Relaxed structures from a DFT study of these cases:
- tetrakis(ethylmethylamido)hafnium adsorbed on a full inhibitor layer of acetic acid (bound by AcOH → C2H3O2* + ½ H2; 6.7 per nm²) on bare Cu(111)
- the reaction Hf(NEtMe)4 → C12H31HfN4* + H* (by C-H scission; Hf(NEtMe)4 = tetrakis(ethylmethylamido)hafnium) at a full inhibitor layer of acetic acid (bound by AcOH → C2H3O2* + ½ H2; 6.7 per nm²) on bare Cu(111)
- tetrakis(ethylmethylamido)hafnium adsorbed on a full inhibitor layer of acetic acid (bound by AcOH → C2H3O2* + ½ H2; 6.7 per nm²), less one molecule per cell, on bare Cu(111)
- the reaction Hf(NEtMe)4 → Hf(NEtMe)3* + NEtMe* (Hf(NEtMe)4 = tetrakis(ethylmethylamido)hafnium) at a full inhibitor layer of acetic acid (bound by AcOH → C2H3O2* + ½ H2; 6.7 per nm²), less one molecule per cell, on bare Cu(111)
- the reaction Hf(NEtMe)4 → C12H31HfN4* + H* (by C-H scission; Hf(NEtMe)4 = tetrakis(ethylmethylamido)hafnium) at a full inhibitor layer of acetic acid (bound by AcOH → C2H3O2* + ½ H2; 6.7 per nm²), less one molecule per cell, on bare Cu(111)
- the reaction [C2H3O2]* + Hf(NEtMe)4 → NEtMe* + [C2H3O2]Hf(NEtMe)3* (Hf(NEtMe)4 = tetrakis(ethylmethylamido)hafnium) at a full inhibitor layer of acetic acid (bound by AcOH → C2H3O2* + ½ H2; 6.7 per nm²), less one molecule per cell, on bare Cu(111)

They can include metastable forms and reference structures, such as a clean host or a free molecule. Learned potentials proposed many of the starting structures, and made any amorphous part.

A slab (C30Cu108H59HfN4O18), relaxed in r2SCAN+rVV10 with the first 54 atoms held:
220
Lattice="13.0813 0 0 -6.5407 11.3288 0 0 0 30" pbc="T T F"
Cu 2.907 0 6
Cu 7.267 0 6
Cu 11.628 0 6
Cu 0.727 1.259 6
Cu 5.087 1.259 6
Cu 9.448 1.259 6
Cu -1.454 2.518 6
Cu 2.907 2.518 6
Cu 7.267 2.518 6
Cu 0.727 3.776 6
Cu 5.087 3.776 6
Cu 9.448 3.776 6
Cu -1.454 5.035 6
Cu 2.907 5.035 6
Cu 7.267 5.035 6
Cu -3.634 6.294 6
Cu 0.727 6.294 6
Cu 5.087 6.294 6
Cu -1.454 7.553 6
Cu 2.907 7.553 6
Cu 7.267 7.553 6
Cu -3.634 8.811 6
Cu 0.727 8.811 6
Cu 5.087 8.811 6
Cu -5.814 10.07 6
Cu -1.453 10.07 6
Cu 2.907 10.07 6
Cu 1.454 0 8.056
Cu 5.814 0 8.056
Cu 10.174 0 8.056
Cu -0.727 1.259 8.056
Cu 3.634 1.259 8.056
Cu 7.994 1.259 8.056
Cu 1.454 2.518 8.056
Cu 5.814 2.518 8.056
Cu 10.174 2.518 8.056
Cu -0.727 3.776 8.056
Cu 3.634 3.776 8.056
Cu 7.994 3.776 8.056
Cu -2.907 5.035 8.056
Cu 1.454 5.035 8.056
Cu 5.814 5.035 8.056
Cu -0.727 6.294 8.056
Cu 3.634 6.294 8.056
Cu 7.994 6.294 8.056
Cu -2.907 7.553 8.056
Cu 1.454 7.553 8.056
Cu 5.814 7.553 8.056
Cu -5.087 8.811 8.056
Cu -0.727 8.811 8.056
Cu 3.634 8.811 8.056
Cu -2.907 10.07 8.056
Cu 1.454 10.07 8.056
Cu 5.814 10.07 8.056
Cu 0.01 7.53 10.05
Cu 2.195 1.244 10.113
Cu 6.503 1.245 10.069
Cu 10.882 1.249 10.058
Cu 0.004 2.522 10.102
Cu 8.729 2.504 10.09
Cu 6.51 3.75 10.084
Cu 10.887 3.77 10.139
Cu -0.011 5.006 10.133
Cu 8.709 5.012 10.069
Cu -2.19 6.275 10.088
Cu 2.182 6.271 10.138
Cu 6.518 6.292 10.089
Cu -4.367 7.565 10.075
Cu -2.19 8.809 10.111
Cu 2.199 8.796 10.09
Cu 6.526 8.798 10.134
Cu -0.018 10.049 10.052
Cu 4.347 10.051 10.122
Cu 2.2 11.326 10.096
Cu 6.543 11.292 10.102
Cu 4.347 2.503 10.197
Cu 2.178 3.749 10.165
Cu 4.345 5.015 10.156
Cu 4.35 7.532 10.161
Cu -4.368 10.056 10.166
Cu -2.198 11.319 10.153
Cu 7.264 2.461 12.044
Cu 7.24 4.985 12.029
Cu 9.422 6.277 12.039
Cu -1.433 7.532 12.042
Cu 0.732 8.817 12.02
Cu 0.728 11.301 11.997
Cu 11.615 0.031 12.102
Cu 0.714 1.239 12.061
Cu 11.615 2.487 12.114
Cu 0.698 6.279 12.097
Cu 7.284 7.544 12.097
Cu -1.412 10.042 12.142
Cu 5.124 1.216 12.23
Cu 9.46 1.272 12.207
Cu 2.89 2.471 12.231
Cu 0.663 3.747 12.222
Cu 5.118 3.748 12.213
Cu 9.407 3.792 12.161
Cu -1.532 5 12.196
Cu 2.881 5.018 12.179
Cu 5.105 6.305 12.179
Cu 2.87 7.56 12.186
Cu -3.568 8.788 12.181
Cu 5.06 8.846 12.164
Cu 2.862 10.093 12.168
Cu 7.247 10.059 12.214
Cu -3.654 11.295 12.197
H 10.967 1.253 13.088
O 8.233 6.738 13.775
O -0.244 7.093 13.768
O 8.268 1.724 13.915
O -0.841 10.027 14.044
O 8.92 3.854 14.139
O 2.733 5.042 14.138
O 5.356 6.198 14.131
O 2.522 7.812 14.116
O 5.064 9.032 14.138
O 2.469 10.061 14.133
O 2.877 0.011 14.172
O 5.569 0.937 14.188
O 2.906 2.252 14.213
O 0.727 4.044 14.223
O 5.49 3.953 14.16
O -1.745 5.499 14.209
O -3.315 8.32 14.176
O 7.224 9.602 14.18
C 8.409 2.797 14.582
C -0.975 6.414 14.565
C -4.091 7.421 14.553
C 5.4 5.085 14.711
C 2.512 8.928 14.69
C 6.147 9.252 14.728
C -0.742 11.123 14.664
H 12.064 0.72 14.776
C 2.959 1.119 14.758
C 1.76 4.552 14.75
H 0.208 1.953 14.906
H 0.599 0.249 15.311
H 10.803 2.652 15.274
C -0.15 1.032 15.386
H -0.948 3.726 15.639
H 6.837 2.559 15.95
C 7.907 2.767 15.997
C -0.864 6.817 16.009
C 8.929 7.016 15.998
H 0.843 11.072 16.029
C -1.79 3.193 16.086
H 9.361 6.014 16.054
H -1.254 7.834 16.089
C -0.247 11.038 16.087
C 5.361 5.12 16.223
C 2.53 8.893 16.202
C 6.129 9.101 16.233
C 3.118 1.102 16.263
C 1.846 4.575 16.261
H 0.19 6.838 16.287
H 7.887 6.948 16.306
H 3.972 1.727 16.529
H 8.39 1.956 16.547
H 8.086 3.72 16.49
H 10.578 3.907 16.495
H 4.64 5.872 16.541
H 3.215 8.113 16.533
H 5.864 8.07 16.474
H -0.544 10.092 16.539
H 3.262 0.085 16.625
H 2.634 3.88 16.555
H 5.098 4.144 16.629
H 6.346 5.405 16.599
H 2.14 5.572 16.593
H -3.606 7.707 16.637
H 1.528 8.652 16.564
H 5.342 9.738 16.641
H 2.826 9.86 16.608
H 5.947 0.549 16.684
H 2.231 1.539 16.729
H 0.906 4.283 16.73
H -1.419 6.145 16.661
H 7.093 9.358 16.671
C -0.575 1.277 16.764
N 11.739 2.265 17.128
H -0.274 0.587 17.553
H 8.834 5.028 18.066
H 9.718 0.532 18.471
H 4.244 10.474 18.559
H 7.34 3.222 18.75
H -2.622 5.098 18.725
H -0.257 6.201 18.776
C 9.416 4.833 18.978
H 1.542 3.632 19.142
Hf 11.19 2.577 19.194
C 3.719 11.213 19.185
N 9.365 3.412 19.307
H 0.768 2.073 19.366
H 1.957 9.994 19.434
H 1.325 5.852 19.474
H 8.025 1.832 19.601
C 8.024 2.922 19.555
C 0.289 6.093 19.715
C 0.879 3.071 19.811
H 9.102 6.806 19.801
N 11.234 0.701 19.904
N -0.422 3.707 19.979
C 8.932 5.765 20.083
C 2.697 10.497 20.06
H 0.283 7.057 20.229
H 6.082 10.471 20.209
H 7.863 5.64 20.257
H 7.613 3.292 20.501
C -0.352 5.022 20.594
H 3.174 9.74 20.684
H 2.182 11.202 20.714
H 1.39 2.938 20.774
C 5.579 11.277 20.763
H -1.37 5.329 20.852
H 9.454 5.567 21.022
H -0.196 0.605 21.178
H 0.199 4.948 21.544
H 5.05 10.817 21.606

A slab (C30Cu108H59HfN4O18), relaxed in r2SCAN+rVV10 with the first 54 atoms held:
220
Lattice="13.0813 0 0 -6.5407 11.3288 0 0 0 30" pbc="T T F"
Cu 2.907 0 6
Cu 7.267 0 6
Cu 11.628 0 6
Cu 0.727 1.259 6
Cu 5.087 1.259 6
Cu 9.448 1.259 6
Cu -1.454 2.518 6
Cu 2.907 2.518 6
Cu 7.267 2.518 6
Cu 0.727 3.776 6
Cu 5.087 3.776 6
Cu 9.448 3.776 6
Cu -1.454 5.035 6
Cu 2.907 5.035 6
Cu 7.267 5.035 6
Cu -3.634 6.294 6
Cu 0.727 6.294 6
Cu 5.087 6.294 6
Cu -1.454 7.553 6
Cu 2.907 7.553 6
Cu 7.267 7.553 6
Cu -3.634 8.811 6
Cu 0.727 8.811 6
Cu 5.087 8.811 6
Cu -5.814 10.07 6
Cu -1.453 10.07 6
Cu 2.907 10.07 6
Cu 1.454 0 8.056
Cu 5.814 0 8.056
Cu 10.174 0 8.056
Cu -0.727 1.259 8.056
Cu 3.634 1.259 8.056
Cu 7.994 1.259 8.056
Cu 1.454 2.518 8.056
Cu 5.814 2.518 8.056
Cu 10.174 2.518 8.056
Cu -0.727 3.776 8.056
Cu 3.634 3.776 8.056
Cu 7.994 3.776 8.056
Cu -2.907 5.035 8.056
Cu 1.454 5.035 8.056
Cu 5.814 5.035 8.056
Cu -0.727 6.294 8.056
Cu 3.634 6.294 8.056
Cu 7.994 6.294 8.056
Cu -2.907 7.553 8.056
Cu 1.454 7.553 8.056
Cu 5.814 7.553 8.056
Cu -5.087 8.811 8.056
Cu -0.727 8.811 8.056
Cu 3.634 8.811 8.056
Cu -2.907 10.07 8.056
Cu 1.454 10.07 8.056
Cu 5.814 10.07 8.056
Cu 10.892 1.243 10.045
Cu -0.009 7.536 10.047
Cu 6.51 1.244 10.071
Cu 0.015 2.496 10.132
Cu 8.737 2.502 10.093
Cu 2.165 3.743 10.09
Cu 6.541 3.743 10.081
Cu 10.886 3.776 10.135
Cu -0.019 5.002 10.126
Cu 4.37 5.017 10.082
Cu 8.694 4.997 10.1
Cu -2.182 6.277 10.071
Cu 2.159 6.294 10.092
Cu 6.52 6.286 10.132
Cu 8.694 7.56 10.09
Cu -2.21 8.811 10.13
Cu 2.192 8.797 10.088
Cu 4.352 10.037 10.119
Cu -0.038 10.051 10.056
Cu -6.518 11.31 10.137
Cu -2.207 11.316 10.147
Cu 2.194 11.31 10.097
Cu 2.178 1.251 10.165
Cu 4.345 2.497 10.151
Cu 4.349 7.532 10.156
Cu 6.532 8.796 10.165
Cu -4.376 10.054 10.182
Cu 2.899 5.042 12.008
Cu 9.444 6.251 12.009
Cu -1.458 7.529 12.049
Cu 0.71 8.814 12.009
Cu 0.711 11.277 12.012
Cu 11.603 -0.001 12.072
Cu 9.469 1.234 12.146
Cu 7.299 2.435 12.057
Cu 11.621 2.5 12.091
Cu 5.129 3.759 12.105
Cu 7.265 4.977 12.122
Cu 0.706 6.289 12.09
Cu 5.108 1.249 12.186
Cu 0.721 1.265 12.224
Cu 2.931 2.568 12.205
Cu 0.705 3.788 12.182
Cu 9.434 3.783 12.217
Cu -1.509 4.997 12.206
Cu 5.022 6.284 12.186
Cu 2.839 7.529 12.183
Cu 7.273 7.477 12.175
Cu -3.627 8.76 12.202
Cu 5.051 8.811 12.178
Cu -1.434 10.048 12.168
Cu 2.856 10.049 12.182
Cu 7.229 10.039 12.242
Cu -3.643 11.316 12.193
H 10.961 1.253 12.991
O -0.317 7.173 13.74
O 8.194 1.685 13.853
O 6.258 4.211 13.868
O 2.806 0.106 14.15
O 5.393 1.115 14.146
O 3.085 3.244 14.131
O 1.076 4.254 14.115
O 7.691 7.024 14.107
O 2.491 7.651 14.149
O -3.461 8.182 14.127
O 2.426 9.901 14.142
O -1.023 10.195 14.1
O 0.895 1.28 14.223
O -1.583 5.403 14.245
O 4.926 5.981 14.188
O 5.076 8.836 14.153
O 9.218 3.628 14.283
O 7.08 9.824 14.253
C 8.59 2.606 14.641
C 5.643 5.054 14.61
C -0.9 6.393 14.57
C 2.171 3.938 14.657
C 8.753 7.441 14.656
C 2.43 8.771 14.711
C -1.062 11.313 14.689
C 1.875 0.683 14.755
C 6.098 9.232 14.767
H 10.779 1.457 14.915
H 12.177 0.464 15.062
H 4.02 11.062 15.287
C 11.17 0.614 15.486
H -0.412 2.796 15.611
H -2.004 3.535 15.822
H 2.797 5.516 15.891
H 9.479 5.943 15.92
C 2.422 4.497 16.036
C -0.691 6.763 16.01
C 9.027 6.933 16.049
C 8.269 2.387 16.097
C 5.821 4.871 16.093
H -0.93 7.821 16.129
H 7.184 2.418 16.201
H 0.37 6.63 16.232
C 2.307 8.785 16.22
C -0.964 11.263 16.196
C 1.968 0.699 16.262
H 6.886 4.924 16.32
C 6.122 8.957 16.253
H 8.589 1.384 16.389
C -1.12 3.171 16.356
H 5.471 3.874 16.366
H 6.054 7.876 16.389
H 2.703 1.458 16.544
H 1.247 8.846 16.475
H 0.071 11.035 16.467
H 5.291 0.887 16.639
H 3.171 3.916 16.57
H 1.494 4.548 16.603
H 8.103 6.824 16.615
H -3.356 7.583 16.572
H 2.799 9.667 16.633
H -1.601 10.462 16.572
H -4.214 11.061 16.617
H 1.01 0.945 16.719
H 8.732 3.141 16.734
H 5.272 5.627 16.651
H -1.299 6.155 16.676
H 2.726 7.877 16.652
H 7.028 9.341 16.719
H 5.239 9.394 16.723
C 11.269 0.957 16.899
H -0.66 4.01 16.878
N 11.616 2.133 17.339
H 11.046 0.209 17.659
H 9.574 5.192 18.02
H -1.854 5.085 18.6
H 0.49 5.974 18.552
H 1.897 3.123 18.759
C -2.907 5.111 18.936
H 2.089 5.389 19.014
H 7.823 3.904 19.144
H 0.937 1.728 19.212
H -2.747 7.242 19.234
H 9.419 0.916 19.407
Hf 11.486 2.661 19.428
C 1.154 5.798 19.4
C 1.279 2.712 19.565
N 9.877 3.851 19.617
H 3.567 10.644 19.616
C -3.101 6.365 19.779
N 0.141 3.56 19.893
H 1.378 6.763 19.859
C 8.489 3.716 19.999
H 8.925 6.524 20.008
C 9.974 0.285 20.123
N 11.274 0.899 20.37
H 1.92 2.537 20.441
H 8.292 2.708 20.364
C 0.502 4.866 20.417
H -2.554 6.294 20.722
H 5.751 10.418 20.742
H 8.209 4.415 20.797
H -0.407 5.335 20.806
H 1.583 11.055 21.095
C 12.165 0.092 21.175
H 0.067 0.562 21.23
H 1.175 4.735 21.278
C 9.116 0.088 21.369
H 9.007 1.028 21.913
H 3.021 10.685 22.043
H 5.264 11.296 22.203

A slab (C18Cu108H27O18), relaxed in r2SCAN+rVV10 with the first 54 atoms held:
171
Lattice="13.0813 0 0 -6.5407 11.3288 0 0 0 25" pbc="T T F"
Cu 2.907 0 6
Cu 7.267 0 6
Cu 11.628 0 6
Cu 0.727 1.259 6
Cu 5.087 1.259 6
Cu 9.448 1.259 6
Cu -1.454 2.518 6
Cu 2.907 2.518 6
Cu 7.267 2.518 6
Cu 0.727 3.776 6
Cu 5.087 3.776 6
Cu 9.448 3.776 6
Cu -1.454 5.035 6
Cu 2.907 5.035 6
Cu 7.267 5.035 6
Cu -3.634 6.294 6
Cu 0.727 6.294 6
Cu 5.087 6.294 6
Cu -1.454 7.553 6
Cu 2.907 7.553 6
Cu 7.267 7.553 6
Cu -3.634 8.811 6
Cu 0.727 8.811 6
Cu 5.087 8.811 6
Cu -5.814 10.07 6
Cu -1.453 10.07 6
Cu 2.907 10.07 6
Cu 1.454 0 8.056
Cu 5.814 0 8.056
Cu 10.174 0 8.056
Cu -0.727 1.259 8.056
Cu 3.634 1.259 8.056
Cu 7.994 1.259 8.056
Cu 1.454 2.518 8.056
Cu 5.814 2.518 8.056
Cu 10.174 2.518 8.056
Cu -0.727 3.776 8.056
Cu 3.634 3.776 8.056
Cu 7.994 3.776 8.056
Cu -2.907 5.035 8.056
Cu 1.454 5.035 8.056
Cu 5.814 5.035 8.056
Cu -0.727 6.294 8.056
Cu 3.634 6.294 8.056
Cu 7.994 6.294 8.056
Cu -2.907 7.553 8.056
Cu 1.454 7.553 8.056
Cu 5.814 7.553 8.056
Cu -5.087 8.811 8.056
Cu -0.727 8.811 8.056
Cu 3.634 8.811 8.056
Cu -2.907 10.07 8.056
Cu 1.454 10.07 8.056
Cu 5.814 10.07 8.056
Cu 6.515 1.244 10.075
Cu 10.889 1.239 10.084
Cu 0.018 2.498 10.126
Cu 4.343 2.494 10.141
Cu 8.728 2.505 10.085
Cu 2.165 3.741 10.089
Cu 6.543 3.739 10.082
Cu 10.886 3.778 10.12
Cu -0.016 5.006 10.124
Cu 4.367 5.019 10.082
Cu 8.696 5.002 10.098
Cu -2.18 6.279 10.078
Cu 2.158 6.294 10.095
Cu 6.522 6.285 10.129
Cu -0.009 7.537 10.06
Cu 8.695 7.558 10.089
Cu -2.206 8.805 10.137
Cu 2.192 8.798 10.085
Cu 4.35 10.035 10.115
Cu -0.034 10.053 10.061
Cu -6.517 11.305 10.131
Cu -2.21 11.314 10.141
Cu 2.184 11.306 10.089
Cu 2.176 1.249 10.163
Cu 4.352 7.533 10.157
Cu 6.533 8.793 10.162
Cu -4.375 10.051 10.182
Cu 2.897 5.038 12.015
Cu 9.444 6.256 12.017
Cu 0.72 8.819 12.018
Cu 0.709 11.28 12.028
Cu 11.601 0.005 12.076
Cu 9.481 1.235 12.122
Cu 7.302 2.433 12.078
Cu 11.615 2.489 12.076
Cu 5.119 3.754 12.093
Cu 7.273 4.978 12.114
Cu 0.707 6.297 12.112
Cu -1.445 7.528 12.082
Cu 5.111 1.248 12.169
Cu 0.684 1.262 12.214
Cu 2.926 2.553 12.198
Cu 0.705 3.78 12.174
Cu 9.448 3.767 12.184
Cu -1.506 4.99 12.183
Cu 5.022 6.284 12.19
Cu 2.846 7.53 12.172
Cu 7.269 7.48 12.176
Cu -3.624 8.757 12.201
Cu 5.053 8.812 12.176
Cu -1.439 10.046 12.162
Cu 7.232 10.036 12.237
Cu 2.874 10.069 12.165
Cu -3.65 11.321 12.194
O 8.358 1.629 13.818
O 6.271 4.192 13.792
O -0.349 7.14 13.783
O 1.146 4.333 14.046
O 2.78 0.154 14.13
O 5.442 1.128 14.106
O 3.103 3.235 14.099
O 7.698 7.007 14.087
O 2.498 7.659 14.112
O -3.454 8.16 14.102
O 5.044 8.922 14.128
O 2.341 9.903 14.07
O -1.037 10.207 14.077
O 0.844 1.292 14.173
O 9.238 3.65 14.192
O -1.578 5.315 14.172
O 4.96 5.961 14.185
O 7.088 9.822 14.214
C 8.747 2.575 14.593
C 2.204 3.951 14.624
C 5.677 5.022 14.578
C -0.897 6.282 14.567
C 5.492 -0.001 14.664
C 1.821 0.714 14.724
C 8.743 7.449 14.652
C 2.38 8.785 14.663
C 6.061 9.329 14.748
C 2.413 4.438 16.031
C 5.895 4.788 16.041
H 2.711 5.489 15.96
C -0.675 6.507 16.03
C 8.59 2.321 16.062
H 9.417 6.043 16.063
C 8.963 7.038 16.082
C 1.884 0.728 16.228
H 6.966 4.844 16.239
H 0.4 6.501 16.212
C 2.223 8.818 16.16
C 6.015 9.219 16.25
C -0.953 11.292 16.166
H 9.088 1.382 16.312
H 7.528 2.191 16.276
H 5.568 3.775 16.283
H -1.048 7.499 16.291
H 1.154 8.818 16.385
H 0.089 11.106 16.437
H 2.608 1.489 16.528
H 3.198 3.877 16.531
H 5.664 8.221 16.518
H 5.268 0.909 16.599
H 1.481 4.379 16.591
H 5.358 5.516 16.644
H -1.165 5.741 16.627
H 8.014 6.971 16.61
H -3.444 7.727 16.586
H 2.679 7.941 16.616
H 2.656 9.731 16.564
H 5.29 9.94 16.635
H -1.556 10.471 16.551
H -4.296 11.094 16.588
H 0.914 0.967 16.659
H 9 3.137 16.651
H 6.988 9.418 16.693

A slab (C30Cu108H59HfN4O18), relaxed in r2SCAN+rVV10 with the first 54 atoms held:
220
Lattice="13.0813 0 0 -6.5407 11.3288 0 0 0 30" pbc="T T F"
Cu 2.907 0 6
Cu 7.267 0 6
Cu 11.628 0 6
Cu 0.727 1.259 6
Cu 5.087 1.259 6
Cu 9.448 1.259 6
Cu -1.454 2.518 6
Cu 2.907 2.518 6
Cu 7.267 2.518 6
Cu 0.727 3.776 6
Cu 5.087 3.776 6
Cu 9.448 3.776 6
Cu -1.454 5.035 6
Cu 2.907 5.035 6
Cu 7.267 5.035 6
Cu -3.634 6.294 6
Cu 0.727 6.294 6
Cu 5.087 6.294 6
Cu -1.454 7.553 6
Cu 2.907 7.553 6
Cu 7.267 7.553 6
Cu -3.634 8.811 6
Cu 0.727 8.811 6
Cu 5.087 8.811 6
Cu -5.814 10.07 6
Cu -1.453 10.07 6
Cu 2.907 10.07 6
Cu 1.454 0 8.056
Cu 5.814 0 8.056
Cu 10.174 0 8.056
Cu -0.727 1.259 8.056
Cu 3.634 1.259 8.056
Cu 7.994 1.259 8.056
Cu 1.454 2.518 8.056
Cu 5.814 2.518 8.056
Cu 10.174 2.518 8.056
Cu -0.727 3.776 8.056
Cu 3.634 3.776 8.056
Cu 7.994 3.776 8.056
Cu -2.907 5.035 8.056
Cu 1.454 5.035 8.056
Cu 5.814 5.035 8.056
Cu -0.727 6.294 8.056
Cu 3.634 6.294 8.056
Cu 7.994 6.294 8.056
Cu -2.907 7.553 8.056
Cu 1.454 7.553 8.056
Cu 5.814 7.553 8.056
Cu -5.087 8.811 8.056
Cu -0.727 8.811 8.056
Cu 3.634 8.811 8.056
Cu -2.907 10.07 8.056
Cu 1.454 10.07 8.056
Cu 5.814 10.07 8.056
Cu 2.169 1.217 10.108
Cu 6.541 1.24 10.1
Cu 10.878 1.239 10.063
Cu 0.007 2.49 10.091
Cu 4.362 2.509 10.074
Cu 8.708 2.523 10.082
Cu 2.155 3.78 10.096
Cu 6.534 3.752 10.124
Cu 10.89 3.785 10.1
Cu -0.011 4.999 10.136
Cu 4.331 5.027 10.073
Cu 8.705 5.021 10.14
Cu -2.211 6.281 10.12
Cu 2.153 6.284 10.083
Cu 6.556 6.269 10.116
Cu -0.012 7.526 10.12
Cu 4.365 7.55 10.081
Cu 8.709 7.552 10.145
Cu 2.168 8.811 10.09
Cu 6.544 8.796 10.149
Cu -0.013 10.029 10.106
Cu 4.344 10.041 10.096
Cu -6.519 11.315 10.131
Cu -2.192 11.315 10.12
Cu 2.149 11.304 10.091
Cu -2.197 8.797 10.158
Cu -4.384 10.049 10.159
Cu 2.912 2.522 12.015
Cu 11.588 2.47 12.041
Cu 11.599 0.017 12.052
Cu 9.435 1.221 12.06
Cu 5.083 1.326 12.097
Cu 7.297 2.483 12.14
Cu 5.017 3.826 12.088
Cu 9.481 3.77 12.146
Cu 2.878 5.058 12.14
Cu 0.734 6.23 12.141
Cu 5.055 6.294 12.059
Cu -1.449 7.534 12.15
Cu 2.91 7.535 12.052
Cu 5.026 8.791 12.137
Cu 2.892 10.093 12.141
Cu 0.686 11.261 12.111
Cu 2.914 0.007 12.163
Cu 0.718 1.244 12.238
Cu 0.69 3.706 12.204
Cu -1.454 4.972 12.16
Cu 7.23 4.972 12.186
Cu 9.42 6.278 12.151
Cu 7.222 7.512 12.194
Cu 0.767 8.718 12.155
Cu -3.634 8.815 12.201
Cu -1.428 10.05 12.156
Cu 7.19 10.076 12.224
N 0.868 2.488 13.786
O -1.096 6.208 13.799
O 8.256 1.737 13.862
H 2.998 2.805 13.919
O 4.857 4.268 14.029
O 1.95 5.593 13.958
O -0.45 10.726 13.951
O 5.322 1.491 14.064
O 9.744 3.393 14.089
O 7.086 4.361 14.108
O 9.261 6.274 14.086
O 1.367 8.453 14.081
O 4.957 8.85 14.087
O 2.605 10.317 14.101
O -3.565 11.235 14.124
H -1.168 2.184 14.197
O 7.225 7.211 14.155
O -3.671 9.009 14.164
O 6.763 10.166 14.197
C 9.124 2.401 14.53
C 2.107 2.633 14.55
C 5.713 0.43 14.598
C 5.96 4.193 14.642
H -1.057 8.606 14.608
C -0.265 2.518 14.732
C 8.249 6.709 14.695
C 1.979 9.39 14.676
C 5.829 9.499 14.721
C -3.697 10.135 14.722
H 3.861 7.122 14.905
H -0.466 3.554 15.039
C -1.266 6.502 15.023
H 2.337 1.742 15.132
H 2.048 3.499 15.21
C 2.118 5.874 15.176
C -1.269 7.933 15.43
H 0.265 0.638 15.633
C 3.401 6.474 15.65
H 9.897 0.884 15.751
H 4.082 5.644 15.834
H -2.252 8.152 15.838
C 9.469 1.881 15.893
O -1.411 5.631 15.932
C -0.064 1.628 15.951
C 5.763 0.378 16.099
C 5.919 3.904 16.115
O 1.249 5.593 16.058
C 8.267 6.57 16.191
H -0.533 8.064 16.223
C 1.978 9.404 16.182
C 5.69 9.516 16.221
C -3.852 10.169 16.221
H 6.653 0.917 16.427
H 10.172 2.544 16.391
H 6.799 3.335 16.412
H 5.009 3.366 16.367
H 8.212 5.507 16.421
H 4.895 0.888 16.516
H 12.083 1.531 16.501
H 8.573 1.758 16.501
H 3.006 9.345 16.537
H 4.999 10.319 16.488
H 1.573 10.355 16.524
H -0.717 10.682 16.457
H -4.369 11.076 16.531
H 0.674 2.043 16.642
H -3.864 6.926 16.586
H 3.241 6.998 16.59
H 1.403 8.58 16.598
H 5.271 8.572 16.567
H -4.386 9.286 16.562
H 5.938 4.847 16.666
H 7.433 7.094 16.656
H 6.637 9.72 16.712
H -2.867 10.164 16.688
H 2.82 3.937 17.177
H 8.867 3.911 17.548
Hf -0.154 5.276 17.648
H -2.169 7.576 18.073
C 2.722 3.874 18.263
H -1.121 8.954 18.34
H 2.793 2.801 18.523
N -1.6 4.076 18.518
H 10.943 2.013 18.578
C 8.958 3.989 18.63
H 4.845 4.132 18.634
N 1.42 4.382 18.641
H 3.932 5.648 18.602
H -2.878 5.721 18.623
N -0.219 7.078 18.609
C -1.376 7.95 18.727
H -0.429 2.371 18.828
C 3.9 4.601 18.915
C -1.439 2.732 19.028
H 8.101 4.552 19.01
C 10.258 4.695 19.004
H 8.909 2.983 19.052
H 1.821 7.026 19.102
H 1.114 8.652 19.066
C 0.927 7.602 19.339
H 3.839 4.574 20.003
H 11.479 2.694 20.119
C 1.185 4.221 20.071
H 10.298 4.778 20.106
C -1.928 8.1 20.142
H -2.834 8.71 20.13
H 0.159 4.496 20.325
H 1.34 3.179 20.392
H 0.79 7.568 20.427
H -2.173 7.125 20.565
H 1.845 4.853 20.677
H -1.212 8.589 20.804
